Relaxed structures from a DFT study of these cases:
- Ag (Fm-3m)
- pseudomorphic Ag on Ru(0001)

They can include metastable forms and reference structures, such as a clean host or a free molecule. Learned potentials proposed many of the starting structures, and made any amorphous part.

A clean slab (Ru8), relaxed in r2SCAN+rVV10 with the first 2 atoms held:
8
Lattice="2.6966 0 0 1.3483 2.3353 0 0 0 36.9" pbc="T T F"
Ru 0 0 2
Ru 2.697 1.557 4.127
Ru 0 0 6.244
Ru 2.697 1.557 8.38
Ru 0 0 10.507
Ru 2.697 1.557 12.642
Ru 0 0 14.774
Ru 2.697 1.557 16.821

Whole layers (AgRu8), relaxed in r2SCAN+rVV10 with the first 2 atoms held:
9
Lattice="2.6966 0 0 1.3483 2.3353 0 0 0 36.9" pbc="T T F"
Ru 0 0 2
Ru 2.697 1.557 4.127
Ru 2.697 0.003 6.244
Ru 2.697 1.563 8.383
Ru 2.697 0.009 10.504
Ru 2.697 1.568 12.644
Ru 2.697 0.013 14.779
Ru 2.697 1.571 16.824
Ag 2.697 0.017 19.25

Whole layers (AgRu8), relaxed in r2SCAN+rVV10 with the first 2 atoms held:
9
Lattice="2.6966 0 0 1.3483 2.3353 0 0 0 36.9" pbc="T T F"
Ru 0 0 2
Ru 2.697 1.557 4.127
Ru 0 0 6.244
Ru 2.697 1.557 8.382
Ru 0 0 10.504
Ru 2.697 1.557 12.645
Ru 2.697 0.001 14.775
Ru 2.697 1.558 16.822
Ag 1.348 0.78 19.256

A clean slab (Ru8), relaxed in PBEsol with the first 2 atoms held:
8
Lattice="2.6911 0 0 1.3456 2.3306 0 0 0 36.8247" pbc="T T F"
Ru 0 0 1.996
Ru 2.691 1.554 4.118
Ru 0 0 6.233
Ru 2.691 1.554 8.367
Ru 0 0 10.49
Ru 2.691 1.554 12.623
Ru 0 0 14.752
Ru 2.691 1.554 16.796

Whole layers (AgRu8), relaxed in PBEsol with the first 2 atoms held:
9
Lattice="2.6911 0 0 1.3456 2.3306 0 0 0 36.8247" pbc="T T F"
Ru 0 0 1.996
Ru 2.691 1.554 4.118
Ru 0 0 6.232
Ru 2.691 1.554 8.368
Ru 0 0 10.486
Ru 2.691 1.554 12.625
Ru 0 0 14.752
Ru 2.691 1.554 16.797
Ag 1.346 0.777 19.205

A clean slab (Ru8), relaxed in rev-vdW-DF2 with the first 2 atoms held:
8
Lattice="2.7103 0 0 1.3552 2.3472 0 0 0 37.0874" pbc="T T F"
Ru 0 0 2.01
Ru 2.71 1.565 4.148
Ru 0 0 6.277
Ru 2.71 1.565 8.425
Ru 0 0 10.563
Ru 2.71 1.565 12.711
Ru 0 0 14.854
Ru 2.71 1.565 16.914

Whole layers (AgRu8), relaxed in rev-vdW-DF2 with the first 2 atoms held:
9
Lattice="2.7103 0 0 1.3552 2.3472 0 0 0 37.0874" pbc="T T F"
Ru 0 0 2.01
Ru 2.71 1.565 4.148
Ru 0 0 6.277
Ru 2.71 1.565 8.427
Ru 0 0 10.56
Ru 2.71 1.565 12.713
Ru 0 0 14.855
Ru 2.71 1.565 16.914
Ag 1.355 0.783 19.359

A clean slab (Ru8), relaxed in RPBE with the first 2 atoms held:
8
Lattice="2.7344 0 0 1.3672 2.3681 0 0 0 37.4173" pbc="T T F"
Ru 0 0 2.028
Ru 2.734 1.579 4.184
Ru 0 0 6.331
Ru 2.734 1.579 8.497
Ru 0 0 10.653
Ru 2.734 1.579 12.818
Ru 0 0 14.98
Ru 2.734 1.579 17.053

Whole layers (AgRu8), relaxed in RPBE with the first 2 atoms held:
9
Lattice="2.7344 0 0 1.3672 2.3681 0 0 0 37.4173" pbc="T T F"
Ru 0 0 2.028
Ru 2.734 1.579 4.184
Ru 0 0 6.331
Ru 2.734 1.579 8.499
Ru 0 0 10.65
Ru 2.734 1.579 12.821
Ru 0 0 14.982
Ru 2.734 1.579 17.053
Ag 1.367 0.789 19.555

Whole layers (Ag2Ru8), relaxed in r2SCAN+rVV10 with the first 2 atoms held:
10
Lattice="2.6966 0 0 1.3483 2.3353 0 0 0 36.9" pbc="T T F"
Ru 0 0 2
Ru 2.697 1.557 4.127
Ru 0 0 6.243
Ru 2.697 1.556 8.379
Ru 1.348 2.335 10.501
Ru 2.697 1.556 12.643
Ru 1.348 2.335 14.767
Ru 2.697 1.556 16.821
Ag 1.348 0.778 19.248
Ag 2.697 1.561 21.749

Whole layers (Ag2Ru8), relaxed in r2SCAN+rVV10 with the first 2 atoms held:
10
Lattice="2.6966 0 0 1.3483 2.3353 0 0 0 36.9" pbc="T T F"
Ru 0 0 2
Ru 2.697 1.557 4.127
Ru 0 0 6.243
Ru 2.697 1.557 8.379
Ru 0 0 10.5
Ru 2.697 1.557 12.643
Ru 1.348 2.335 14.766
Ru 2.697 1.556 16.82
Ag 1.348 0.777 19.244
Ag 1.348 2.331 21.739

Whole layers (Ag2Ru8), relaxed in PBEsol with the first 2 atoms held:
10
Lattice="2.6911 0 0 1.3456 2.3306 0 0 0 36.8247" pbc="T T F"
Ru 0 0 1.996
Ru 2.691 1.554 4.118
Ru 0 0 6.233
Ru 2.691 1.553 8.367
Ru 1.346 2.33 10.486
Ru 2.691 1.553 12.627
Ru 0 0 14.749
Ru 2.691 1.554 16.802
Ag 1.346 0.782 19.207
Ag 2.691 0.026 21.675

Whole layers (Ag2Ru8), relaxed in rev-vdW-DF2 with the first 2 atoms held:
10
Lattice="2.7103 0 0 1.3552 2.3472 0 0 0 37.0874" pbc="T T F"
Ru 0 0 2.01
Ru 2.71 1.565 4.148
Ru 2.71 0.001 6.277
Ru 2.71 1.566 8.425
Ru 2.71 0.002 10.559
Ru 2.71 1.568 12.714
Ru 2.71 0.004 14.85
Ru 2.71 1.569 16.917
Ag 1.355 0.789 19.353
Ag 2.71 0.012 21.873

Whole layers (Ag2Ru8), relaxed in RPBE with the first 2 atoms held:
10
Lattice="2.7344 0 0 1.3672 2.3681 0 0 0 37.4173" pbc="T T F"
Ru 0 0 2.028
Ru 2.734 1.579 4.184
Ru 1.367 2.366 6.331
Ru 2.734 1.574 8.498
Ru 1.367 2.361 10.649
Ru 2.734 1.569 12.823
Ru 1.367 2.357 14.979
Ru 2.734 1.567 17.057
Ag 1.367 0.769 19.548
Ag 1.367 2.339 22.168

Whole layers (Ag3Ru8), relaxed in r2SCAN+rVV10 with the first 2 atoms held:
11
Lattice="2.6966 0 0 1.3483 2.3353 0 0 0 36.9" pbc="T T F"
Ru 0 0 2
Ru 2.697 1.557 4.127
Ru 1.348 2.333 6.245
Ru 2.697 1.552 8.381
Ru 1.348 2.328 10.504
Ru 2.697 1.547 12.648
Ru 1.348 2.324 14.771
Ru 2.697 1.544 16.83
Ag 1.348 0.755 19.257
Ag 1.348 2.297 21.74
Ag 1.348 0.74 24.254

Whole layers (Ag3Ru8), relaxed in r2SCAN+rVV10 with the first 2 atoms held:
11
Lattice="2.6966 0 0 1.3483 2.3353 0 0 0 36.9" pbc="T T F"
Ru 0 0 2
Ru 2.697 1.557 4.127
Ru 1.348 2.335 6.245
Ru 2.697 1.555 8.382
Ru 1.348 2.333 10.504
Ru 2.697 1.554 12.649
Ru 1.348 2.331 14.771
Ru 2.697 1.552 16.83
Ag 1.348 0.767 19.258
Ag 1.348 2.308 21.739
Ag 2.697 1.52 24.25

Whole layers (Ag3Ru8), relaxed in PBEsol with the first 2 atoms held:
11
Lattice="2.6911 0 0 1.3456 2.3306 0 0 0 36.8247" pbc="T T F"
Ru 0 0 1.996
Ru 2.691 1.554 4.118
Ru 2.691 0.003 6.233
Ru 2.691 1.56 8.366
Ru 2.691 0.009 10.486
Ru 2.691 1.566 12.627
Ru 2.691 0.015 14.746
Ru 2.691 1.571 16.804
Ag 1.346 0.802 19.211
Ag 2.691 0.034 21.67
Ag 2.691 1.592 24.147

Whole layers (Ag3Ru8), relaxed in rev-vdW-DF2 with the first 2 atoms held:
11
Lattice="2.7103 0 0 1.3552 2.3472 0 0 0 37.0874" pbc="T T F"
Ru 0 0 2.01
Ru 2.71 1.565 4.148
Ru 2.71 0.002 6.278
Ru 2.71 1.569 8.428
Ru 2.71 0.006 10.563
Ru 2.71 1.573 12.719
Ru 2.71 0.009 14.855
Ru 2.71 1.575 16.926
Ag 1.355 0.802 19.365
Ag 2.71 0.045 21.87
Ag 2.71 1.626 24.405

Whole layers (Ag3Ru8), relaxed in RPBE with the first 2 atoms held:
11
Lattice="2.7344 0 0 1.3672 2.3681 0 0 0 37.4173" pbc="T T F"
Ru 0 0 2.028
Ru 2.734 1.579 4.184
Ru 1.367 2.366 6.332
Ru 2.734 1.574 8.499
Ru 1.367 2.361 10.65
Ru 2.734 1.569 12.825
Ru 1.367 2.356 14.98
Ru 2.734 1.565 17.062
Ag 1.367 0.763 19.557
Ag 1.367 2.311 22.151
Ag 2.734 1.503 24.792

Whole layers (AgRu8, net moment 1.7 μB), relaxed in r2SCAN+rVV10 with the first 2 atoms held:
9
Lattice="2.6966 0 0 1.3483 2.3353 0 0 0 36.9" pbc="T T F"
Ru 0 0 2
Ru 2.697 1.557 4.127
Ru 2.697 0.001 6.24
Ru 2.697 1.558 8.374
Ru 2.697 0.002 10.52
Ru 2.697 1.559 12.642
Ru 2.697 0.002 14.697
Ag 2.697 1.56 17.129
Ru 2.697 0.004 19.535

Whole layers (AgRu8, net moment 1.6 μB), relaxed in r2SCAN+rVV10 with the first 2 atoms held:
9
Lattice="2.6966 0 0 1.3483 2.3353 0 0 0 36.9" pbc="T T F"
Ru 0 0 2
Ru 2.697 1.557 4.127
Ru 0 0 6.241
Ru 2.697 1.557 8.375
Ru 0 0 10.521
Ru 2.697 1.557 12.642
Ru 0 0 14.699
Ag 2.697 1.557 17.121
Ru 1.348 0.779 19.512

Whole layers (AgRu8, net moment 0.1 μB), relaxed in PBEsol with the first 2 atoms held:
9
Lattice="2.6911 0 0 1.3456 2.3306 0 0 0 36.8247" pbc="T T F"
Ru 0 0 1.996
Ru 2.691 1.554 4.118
Ru 0 0 6.23
Ru 2.691 1.554 8.36
Ru 0 0 10.503
Ru 2.691 1.554 12.622
Ru 0 0 14.675
Ag 2.691 1.554 17.071
Ru 1.346 0.777 19.407

Whole layers (AgRu8, net moment 0.5 μB), relaxed in rev-vdW-DF2 with the first 2 atoms held:
9
Lattice="2.7103 0 0 1.3552 2.3472 0 0 0 37.0874" pbc="T T F"
Ru 0 0 2.01
Ru 2.71 1.565 4.148
Ru 1.355 2.347 6.272
Ru 2.71 1.565 8.418
Ru 1.355 2.347 10.574
Ru 2.71 1.565 12.707
Ru 0 0 14.774
Ag 2.71 1.565 17.198
Ru 1.355 0.782 19.57

Whole layers (AgRu8, net moment 1.1 μB), relaxed in RPBE with the first 2 atoms held:
9
Lattice="2.7344 0 0 1.3672 2.3681 0 0 0 37.4173" pbc="T T F"
Ru 0 0 2.028
Ru 2.734 1.579 4.184
Ru 0 0 6.327
Ru 2.734 1.579 8.49
Ru 0 0 10.665
Ru 2.734 1.579 12.817
Ru 0 0 14.899
Ag 2.734 1.579 17.386
Ru 1.367 0.789 19.817
